Relaxed structures: amorphous Zn53Ga40In7 oxide

A learned potential made each cell by melting and quenching, and DFT then relaxed it at 0 K.

A cell of the glass, with its volume free (Ga17In3O53Zn23), relaxed in r2SCAN+rVV10:
96
Lattice="10.5153 0 0 0 10.5153 0 0 0 10.5153" pbc="T T T"
O 10.124 2.515 0.042
O 4.566 6.616 0.037
Zn 4.335 1.427 0.166
O 2.008 4.539 0.177
Zn 6.643 6.861 0.2
In 9.619 9.339 0.206
Zn 8.92 4.716 0.38
Ga 0.999 6.262 0.421
Ga 1.386 2.811 0.475
Ga 3.879 4.754 0.473
Zn 1.898 10.386 0.578
O 7.94 0.209 0.76
O 7.458 3.536 0.792
O 6.321 8.685 0.8
Zn 4.381 8.327 0.986
Zn 8.516 1.952 1.128
O 4.559 2.952 1.259
O 3.628 10.1 1.332
O 10.206 5.365 1.584
O 1.684 7.402 1.717
O 0.385 10.289 1.786
O 9.089 8.294 1.919
Zn 6.108 4.14 2.033
O 6.849 6.073 2.081
O 1.677 2.51 2.269
O 3.95 5.12 2.322
Zn 7.505 9.517 2.291
Zn 8.791 6.577 2.629
Zn 3.38 3.219 2.79
O 9.286 2.588 2.873
Zn 0.5 8.569 2.861
Zn 0.342 1.299 2.975
Zn 2.827 6.547 3.032
O 4.321 7.926 2.963
Ga 3.655 9.7 3.182
Zn 10.249 4.292 3.334
Ga 5.968 7.081 3.373
O 6.418 3.285 3.736
O 7.621 0.45 3.865
O 6.89 8.568 3.887
O 4.721 0.347 4.034
Ga 7.909 2.267 4.075
O 2.113 9.333 4.074
O 9.175 5.662 4.269
O 10.091 8.303 4.589
O 3.75 3.382 4.72
Zn 9.038 9.866 4.749
O 0.088 0.72 4.815
O 5.572 6.013 4.801
O 0.772 3.698 4.874
O 2.606 6.209 4.933
Ga 5.516 4.224 4.993
Ga 6.231 10.081 4.968
Zn 4.02 1.57 5.436
Ga 2.306 4.466 5.414
Ga 9.635 6.838 5.602
Ga 1.413 10.139 5.558
Zn 4.176 7.1 5.716
O 8.379 2.581 5.797
Zn 10.298 2.4 5.864
O 5.285 8.702 6.081
O 7.792 9.754 6.323
O 5.632 0.893 6.377
O 2.717 0.589 6.62
O 5.634 3.7 6.74
O 8.182 6.928 6.941
Zn 6.927 2.166 7.005
O 0.412 9.507 6.951
O 0.191 6.522 7.133
Ga 6.928 8.268 7.13
O 2.547 4.045 7.228
O 4.401 6.253 7.453
Zn 9.255 10.385 7.565
O 10.376 1.611 7.688
Ga 4.295 4.448 7.741
In 4.555 10.122 7.663
Zn 1.3 5.126 8.199
Zn 1.566 0.803 8.334
In 1.1 8.166 8.351
Ga 9.129 6.273 8.466
O 3.148 8.856 8.45
O 7.732 2.492 8.696
O 5.871 8.433 8.659
Ga 9.516 2.782 8.815
O 10.008 4.573 8.785
Ga 4.04 7.295 8.892
O 8.356 9.436 8.989
O 2.144 6.574 9.266
O 5.397 0.53 9.394
Zn 6.663 3.839 9.538
O 4.769 4.097 9.452
O 7.691 5.714 9.604
O 0.795 9.877 9.585
O 10.156 7.23 9.82
Ga 6.758 9.881 9.908
O 2.408 1.588 9.986

A cell of the glass, with its volume free (Ga19In3O57Zn24), relaxed in r2SCAN+rVV10:
103
Lattice="10.7488 0 0 0 10.7488 0 0 0 10.7488" pbc="T T T"
O 3.594 2.618 0.077
Ga 7.686 2.799 0.418
Zn 4.891 3.992 0.445
O 5.346 5.881 0.428
O 1.449 8.158 0.623
O 8.434 4.58 0.828
Ga 1.038 9.927 0.761
O 7.66 7.429 0.961
Ga 8.813 10.548 1.149
Ga 1.912 4.51 1.157
Ga 7.048 5.748 1.263
Zn 4.117 9.514 1.261
O 4.985 0.581 1.447
O 0.287 5.394 1.357
O 8.718 1.603 1.475
O 1.482 2.679 1.513
O 2.497 10.692 1.501
O 6.239 3.182 1.648
Ga 3.347 1.61 1.695
O 10.376 9.887 1.967
Zn 0.524 7.254 2.065
O 3.367 4.663 2.348
Zn 4.438 6.239 2.263
O 7.539 9.978 2.359
O 4.276 8.088 2.516
Zn 9.696 5.012 2.75
Zn 7.976 8.142 2.739
Ga 6.177 0.385 2.839
O 6.333 5.543 2.991
O 9.596 7.003 3.056
Zn 8.85 1.815 3.414
Zn 1.029 2.628 3.449
Ga 6.621 3.472 3.427
O 1.915 6.933 3.499
O 2.997 2.045 3.552
O 8.498 3.8 3.677
Zn 0.136 10.224 3.8
O 6.979 1.63 3.91
Ga 3.1 8.298 3.906
O 5.004 10.27 4
Zn 3.534 3.901 4.145
O 10.525 1.36 4.278
O 0.423 4.376 4.268
O 7.18 7.96 4.52
O 2.001 9.726 4.452
Zn 3.389 0.448 4.588
O 5.327 3.689 4.732
Zn 6.911 6.053 4.79
Ga 1.452 5.807 4.919
Zn 9.606 7.334 4.961
Ga 5.799 9.016 5.065
O 9.891 9.326 5.26
Zn 9.395 4.141 5.413
O 4.199 8.096 5.443
O 2.973 5.087 5.721
O 8.617 5.853 5.764
O 0.601 7.112 5.909
Zn 1.145 9.02 6.149
O 4.032 0.967 6.308
Zn 10.323 1.312 6.277
O 6.791 9.986 6.31
Ga 5.565 3.841 6.542
Zn 4.218 6.51 6.477
Ga 8.529 9.433 6.536
O 5.997 5.667 6.561
Zn 5.945 0.927 6.744
O 6.912 2.646 6.928
O 9.641 2.964 6.864
O 1.132 0.264 6.955
Ga 2.679 1.288 7.459
O 9.3 0.031 7.632
Zn 7.697 6.257 7.576
O 8.798 7.99 7.639
O 4.352 3.369 7.836
Zn 10.465 7.039 7.788
O 1.699 2.764 8.07
Zn 10.681 3.966 8.096
O 1.02 5.67 8.199
O 1.024 8.633 8.242
In 2.805 4.61 8.295
Ga 7.872 3.227 8.411
O 3.794 6.599 8.403
Ga 0.174 10.266 8.465
O 8.71 4.869 8.64
O 5.933 0.472 8.753
Zn 7.844 0.315 9.045
O 6.765 7.318 9.042
O 3.106 0.667 9.137
Zn 4.924 2.101 9.331
Zn 4.501 10.105 9.267
O 8.542 2.009 9.62
In 1.952 7.2 9.613
Ga 5.108 7.028 9.705
O 6.387 3.389 9.797
O 9.908 6.938 9.917
O 0.112 3.681 10.016
Ga 8.294 7.892 9.985
O 0.426 0.263 10.122
In 1.474 2.103 10.148
O 4.152 8.553 10.244
O 8.583 9.723 10.252
Ga 9.846 5.156 10.439
O 2.656 5.296 10.396

A cell of the glass, with its volume free (Ga17In3O53Zn23), relaxed in r2SCAN+rVV10:
96
Lattice="10.535 0 0 0 10.535 0 0 0 10.535" pbc="T T T"
Zn 0.658 5.626 0.074
Zn 9.461 10.486 0.111
Zn 6.837 1.87 0.283
O 8.131 8.883 0.335
O 6.404 6.421 0.505
O 0.442 1.03 0.674
O 4.171 4.652 0.756
O 4.114 8.089 0.775
Ga 6.106 4.546 0.869
Zn 4.392 10.094 1.086
O 8.386 1.282 1.231
Zn 9.915 2.598 1.166
Ga 3.816 2.733 1.404
Ga 8.077 6.502 1.399
Zn 3.439 6.305 1.486
O 1.515 8.857 1.616
O 7.89 4.632 1.709
O 5.687 2.824 1.766
O 1.507 5.861 1.945
Zn 1.332 0.151 2.138
O 3.283 0.92 2.06
Zn 5.536 7.86 2.277
O 9.556 7.235 2.414
O 5.846 9.784 2.53
Zn 7.704 10.487 2.496
Ga 0.837 7.498 2.582
O 10.341 3.599 2.726
O 2.841 3.296 2.896
Ga 1.4 4.371 3.143
O 7.081 6.929 3.122
O 4.299 6.618 3.247
Zn 6.452 2.588 3.52
Zn 8.727 4.38 3.517
O 0.845 1.045 3.736
O 8.008 1.45 3.936
Ga 2.826 1.6 3.89
Ga 8.536 7.738 3.93
O 8.411 9.502 4.116
Zn 5.043 10.31 4.181
O 4.857 1.781 4.395
In 5.632 5.7 4.446
O 1.151 7.795 4.372
Ga 9.899 1.804 4.48
O 7.049 4.193 4.574
O 3.172 10.269 4.67
O 1.561 5.073 4.832
O 9.193 6.478 5.138
O 9.546 3.482 5.193
Ga 7.707 0.263 5.445
Ga 2.425 8.732 5.361
O 2.275 2.41 5.49
Ga 0.483 6.379 5.481
O 6.118 9.871 5.785
O 9.431 0.691 6.074
Zn 2.738 4.164 6.096
O 4.733 4.217 6.077
O 6.253 6.88 6.093
Ga 5.155 2.345 6.15
Ga 8.07 3.531 6.301
O 3.634 7.827 6.422
O 6.959 2.016 6.462
O 1.365 9.591 6.607
Ga 5.377 8.426 6.717
In 2.236 0.847 6.76
Zn 8.115 6.771 6.774
O 0.845 6.804 7.189
O 4.15 1.385 7.366
Zn 5.69 5.337 7.42
O 7.615 4.994 7.473
Zn 0.147 8.613 7.592
Ga 9.543 1.249 7.819
O 9.285 3.106 7.851
O 8.792 8.145 7.856
O 2.247 4.415 7.971
Zn 2.619 6.522 7.956
O 0.856 1.495 8.224
Zn 0.662 3.5 8.347
O 5.774 8.602 8.487
O 4.42 5.92 8.658
O 8.48 0.435 8.999
Zn 4.408 0.878 9.132
Zn 3.587 4.272 9.409
In 8.504 4.393 9.38
Zn 6.993 9.77 9.355
O 0.237 8.964 9.605
Ga 9.173 7.977 9.652
Zn 5.151 7.34 9.805
O 2.933 10.112 9.793
Zn 1.811 1.184 9.936
O 6.683 3.593 9.87
O 2.035 6.794 9.913
O 3.354 2.421 10.122
O 10.456 3.881 10.189
O 9.219 6.247 10.298
Ga 2.006 8.605 10.342
O 5.722 0.379 10.357

A cell of the glass, with its volume free (Ga17In3O53Zn23), relaxed in r2SCAN+rVV10:
96
Lattice="10.534 0 0 0 10.534 0 0 0 10.534" pbc="T T T"
Ga 1.913 4.228 0.25
Ga 10.397 6.791 0.177
O 1.344 0.215 0.314
O 0.366 3.246 0.334
O 5.455 6.642 0.387
Zn 5.756 4.801 0.592
O 9.137 0.833 0.65
Zn 7.227 7.518 0.885
O 5.877 9.151 0.889
Ga 0.238 1.583 1.082
O 9.049 8.218 1.116
O 6.58 1.72 1.19
O 2.866 8.64 1.216
Ga 4.528 7.895 1.377
O 3.668 1.035 1.473
O 8.34 4.016 1.649
Zn 5.422 0.283 1.767
O 0.199 6.163 1.886
O 2.638 4.377 1.976
Ga 2.226 10.359 2.051
Zn 3.818 2.828 2.414
Ga 7.057 2.966 2.423
O 5.571 4.113 2.374
O 1.243 1.555 2.629
O 7.267 6.831 2.756
Ga 9.51 8.534 2.904
Ga 1.498 5.405 2.977
In 9.02 5.477 2.97
O 0.449 9.583 2.965
O 4.849 7.573 3.202
Zn 5.81 5.656 3.613
O 8.11 9.482 3.617
O 5.728 10.216 3.712
Ga 6.538 8.356 3.765
O 7.807 2.121 3.929
O 2.748 9.913 3.856
O 0.224 4.4 3.979
O 4.517 2.308 4.138
Zn 0.965 2.584 4.194
O 2.25 6.526 4.215
O 9.616 7.146 4.222
Ga 7.328 0.399 4.426
Zn 3.413 8.111 4.393
Zn 4.172 0.508 4.572
O 7.788 4.911 4.574
Ga 0.998 10.219 4.649
O 4.862 5.347 5.299
Zn 0.687 7.19 5.295
Ga 8.071 3.304 5.376
O 0.43 1.21 5.495
O 6.787 7.83 5.523
Zn 5.011 3.425 5.578
O 2.179 3.421 5.691
Zn 8.302 6.572 5.726
Zn 2.971 5.332 5.77
O 0.815 8.973 5.967
Zn 0.399 4.375 6.07
O 7.285 0.296 6.243
O 4.042 8.159 6.247
O 3.251 0.382 6.279
O 6.692 3.001 6.524
O 9.475 3.304 6.562
O 1.237 5.933 6.69
Ga 2.605 2.019 6.848
In 5.483 6.758 6.917
Zn 7.661 9.129 7.015
O 9.152 7.732 7.226
O 7.304 5.678 7.307
Ga 3.299 9.428 7.343
Zn 6.103 1.382 7.433
O 4.337 2.584 7.398
In 10.087 1.574 7.59
Ga 0.118 8.736 7.736
O 3.903 5.544 7.904
Zn 7.44 3.966 8.124
O 2.015 8.354 8.152
O 1.516 1.766 8.287
Zn 2.174 6.384 8.346
O 9.64 10.242 8.285
O 6.495 8.162 8.362
Ga 4.373 3.924 8.697
Zn 8.031 6.884 8.654
O 6.636 0.571 9.063
O 8.603 2.703 9.104
O 3.775 10.119 9.058
O 6.025 3.91 9.494
Zn 5.623 9.507 9.483
O 0.181 8.285 9.696
Zn 2.877 1.257 9.893
O 3.257 3.242 10.007
O 1.398 5.804 9.994
Zn 2.125 8.999 10.012
O 8.842 5.941 10.095
Ga 7.655 1.518 10.229
Zn 9.201 4.061 10.419
Zn 9.678 9.746 10.358

A cell of the glass, with its volume free (Ga17In3O53Zn23), relaxed in r2SCAN+rVV10:
96
Lattice="10.7277 0 0 0 10.7277 0 0 0 10.7277" pbc="T T T"
O 4.999 6.616 0.112
O 0.725 6.909 0.096
Zn 2.486 3.045 0.166
O 8.444 6.706 0.19
Zn 1.218 0.279 0.446
O 6.983 4.301 0.521
Ga 7.044 10.559 0.522
In 9.463 8.424 0.71
Zn 5.153 1.822 0.763
Zn 5.113 4.736 0.781
O 5.149 10.485 0.799
O 10.383 1.889 0.988
O 9.986 4.719 1.242
Ga 8.266 5.288 1.399
O 8.511 10.126 1.615
Ga 1.288 7.003 1.876
Zn 4.449 7.322 1.926
O 2.747 8.154 1.923
O 1.865 3.109 2.013
Ga 0.038 3.355 2.158
O 1.434 0.183 2.345
Zn 10.19 0.421 2.267
O 4.403 2.432 2.39
O 10.489 7.924 2.414
O 4.751 5.425 2.609
Zn 4.926 10.244 2.757
O 5.705 8.456 2.865
Zn 3.164 4.289 3.001
O 6.315 0.818 3.127
Zn 2.68 1.547 3.148
O 1.747 5.68 3.067
O 7.798 5.753 3.115
Zn 2.289 9.391 3.304
Zn 7.871 10.666 3.516
O 9.389 1.008 3.863
Ga 6.12 5.286 3.854
Ga 5.369 2.201 4.027
O 10.231 3.744 3.958
Zn 10.139 8.238 4.248
O 3.635 10.638 4.184
O 8.251 8.93 4.416
O 3.427 3.051 4.527
O 6.499 3.633 4.476
Ga 6.439 8.227 4.498
Zn 8.85 5.132 4.656
Zn 0.893 5.356 4.702
O 1.124 9 4.749
Ga 10.038 2.173 5.069
O 5.99 6.582 5.167
O 1.09 1.574 5.306
O 10.193 6.558 5.306
O 5.55 1.636 5.816
Ga 1.034 10.443 5.822
Ga 2.325 2.881 5.934
O 6.207 9.356 5.986
Ga 8.241 9.584 6.21
O 1.289 4.353 6.263
O 9.967 10.395 6.283
In 4.506 10.675 6.266
Zn 6.89 2.959 6.397
O 9.002 2.642 6.491
O 8.025 5.059 6.465
Zn 6.871 6.527 6.938
O 2.466 10.592 7.022
Ga 10.027 7.093 7.11
O 8.348 7.885 7.1
Ga 9.226 4.154 7.545
O 3.027 2.599 7.633
O 7.919 10.473 7.849
O 0.277 8.399 7.938
Zn 1.701 4.795 8.107
O 10.374 5.555 8.137
O 6.325 3.518 8.228
O 5.013 10.39 8.323
Ga 2.178 1.127 8.366
O 3.502 5.473 8.367
O 5.91 7.452 8.393
Ga 6.51 9.35 8.352
In 9.931 10.216 8.417
Zn 4.442 3.716 8.493
O 0.347 1.221 8.564
Ga 4.189 6.963 9.14
O 8.974 3.553 9.279
Zn 1.32 8.21 9.532
O 3.181 8.434 9.469
Ga 7.244 3.147 9.783
O 1.168 3.862 9.755
Zn 10.455 2.479 9.886
Zn 4.037 10.081 9.978
O 2.709 0.907 10.138
O 7.309 9.122 10.099
Zn 10.555 5.326 10.177
Zn 6.748 7.227 10.28
O 0.006 9.699 10.345
O 4.321 3.342 10.454
O 6.924 1.549 10.615

A cell of the glass, with its volume free (Ga19In3O57Zn24), relaxed in r2SCAN+rVV10:
103
Lattice="10.86 0 0 0 10.86 0 0 0 10.86" pbc="T T T"
O 8.732 2.029 0.031
O 5.915 7.696 0.043
Zn 6.983 0.922 0.107
O 1.024 0.832 0.341
Zn 10.405 8.618 0.564
Zn 10.003 0.777 0.662
Zn 1.487 2.688 0.667
O 7.888 4.926 0.831
Ga 4.818 8.99 0.813
Zn 2.233 7.457 0.993
O 8.54 8.078 1.037
O 3.831 10.726 0.997
O 1.848 5.571 1.109
Ga 8.22 3.181 1.434
Ga 2.039 10.508 1.417
O 4.206 3.951 1.47
O 1.12 8.959 1.557
O 6.317 10.13 1.62
O 6.642 2.286 1.716
Zn 0.064 4.627 1.777
Ga 8.361 6.415 1.769
O 3.871 8.03 2.076
O 9.564 10.531 2.08
O 10.106 6.219 2.369
O 1.499 3.333 2.479
Ga 2.835 4.73 2.511
O 9.521 3.354 2.695
In 8.053 9.271 2.731
Ga 5.378 3.189 2.758
Ga 5.648 0.137 3.111
O 1.813 0.311 3.172
O 7.727 7.142 3.409
Zn 10.73 10.552 3.61
O 2.773 6.134 3.669
O 5.013 1.687 3.796
Ga 3.537 7.803 3.834
O 5.859 4.52 3.968
O 4.503 9.877 4.101
O 7.146 10.459 4.23
In 1.77 2.239 4.315
O 3.332 3.668 4.344
In 9.859 6.761 4.315
O 9.745 8.927 4.406
Ga 9.734 3.239 4.52
Zn 6.478 6.295 4.553
Ga 2.804 10.402 4.589
O 10.67 1.346 4.659
O 2.122 8.733 4.722
Zn 2.064 5.155 5.215
O 4.896 7.514 5.16
O 9.128 4.996 5.277
O 0.565 3.654 5.439
Ga 4.769 4.27 5.514
O 0.618 6.413 5.541
Zn 5.911 9.272 5.478
Zn 7.618 0.801 5.747
O 2.771 0.962 5.732
Zn 4.637 1.411 5.845
O 8.512 2.477 5.755
O 7.478 8.264 6.235
Ga 9.104 9.108 6.158
Zn 1.185 8.078 6.316
O 6.522 5.551 6.403
Zn 7.797 4.1 6.545
O 3.572 5.314 6.481
O 5.961 0.097 6.629
Zn 10.295 1.534 6.554
O 5.469 2.961 6.613
Zn 10.648 5.016 6.679
Ga 4.081 7.017 6.834
O 9.095 10.785 6.862
O 10.329 8.236 7.231
O 2.714 8.068 7.449
Ga 6.972 6.993 7.477
O 5.325 7.528 8.081
O 10.657 1.782 8.404
Zn 6.021 3.258 8.446
Ga 5.806 0.051 8.474
O 7.986 3.835 8.52
O 10.692 5.483 8.465
Zn 10.225 10.403 8.522
O 1.306 10.334 8.624
Ga 2.784 9.275 8.847
O 4.005 10.666 8.767
O 8.11 6.854 8.937
Ga 10.029 7.318 8.863
Zn 1.55 1.309 9.12
Zn 9.646 3.189 9.355
O 5.74 1.694 9.537
O 2.93 5.461 9.571
O 5.484 4.743 9.658
O 9.541 9.096 9.705
O 7.007 10.291 9.668
Zn 7.394 5.214 9.84
Zn 4.557 6.799 9.781
Ga 1.098 5.449 10.006
O 2.885 2.564 10.097
Zn 7.562 8.536 10.194
O 0.352 7.132 10.307
Zn 4.073 1.033 10.355
Ga 3.906 4.149 10.431
O 3.326 8.362 10.366
O 0.136 3.911 10.692
